Relaxed crystal structures

CaBeO2 (Pna21), relaxed in r2SCAN:
{"group": "Pna2_1", "cell": {"a": 5.405, "b": 6.441, "c": 4.989}, "sites": [["Ca", "4a", 0.1344, 0.1105, 0], ["Be", "4a", 0.065, 0.6274, 0.0155], ["O", "4a", -0.0022, 0.5724, 0.3268], ["O", "4a", 0.1225, 0.1688, 0.4585]]}

MgBeO2 (Pna21), relaxed in r2SCAN:
{"group": "Pna2_1", "cell": {"a": 5.135, "b": 6.016, "c": 4.679}, "sites": [["Mg", "4a", 0.099, 0.6213, 0.988], ["Be", "4a", 0.0703, 0.1247, 0.003], ["O", "4a", 0.0468, 0.0982, 0.3512], ["O", "4a", 0.1083, 0.6504, 0.414]]}

NbO2F (P6/mmm), relaxed in r2SCAN:
{"group": "P6/mmm", "cell": {"a": 7.487, "c": 4.092}, "sites": [["Nb", "3f", 0.5, 0, 0], ["F", "3g", 0.5, 0, 0.5], ["O", "6l", 0.2141, 0.4282, 0]]}

NbO2F (P3121), relaxed in r2SCAN:
{"group": "P3_121", "cell": {"a": 5.565, "c": 6.733}, "sites": [["Nb", "3a", 0.3689, 0, "1/3"], ["F", "3b", 0.8495, 0, "5/6"], ["O", "6c", 0.345, 0.4923, 0.8202]]}

NbO2F (P3m1), relaxed in r2SCAN:
{"group": "P3m1", "cell": {"a": 7.739, "c": 3.789}, "sites": [["Nb", "3d", 0.4911, 0.5089, 0.04], ["O", "3d", 0.5141, 0.4859, 0.5266], ["O", "3d", 0.2173, 0.7827, 0.0286], ["F", "3d", 0.7896, 0.2104, 0.0232]]}

NaAlO2 (P3121), relaxed in r2SCAN:
{"group": "P3_121", "cell": {"a": 5.31, "c": 5.956}, "sites": [["Na", "3b", 0.3346, 0, "5/6"], ["Al", "3a", 0.4403, 0, "1/3"], ["O", "6c", 0.4204, 0.2885, 0.2116]]}

CaBeO2 (P21/c), relaxed in r2SCAN:
{"group": "P2_1/c", "cell": {"a": 5.153, "b": 6.836, "c": 5.133, "beta": 112.84}, "sites": [["Ca", "4e", 0.3319, 0.5894, 0.1753], ["Be", "4e", 0.0971, 0.1396, 0.0882], ["O", "4e", 0.2426, 0.5787, 0.5792], ["O", "4e", 0.1804, 0.1896, 0.4196]]}
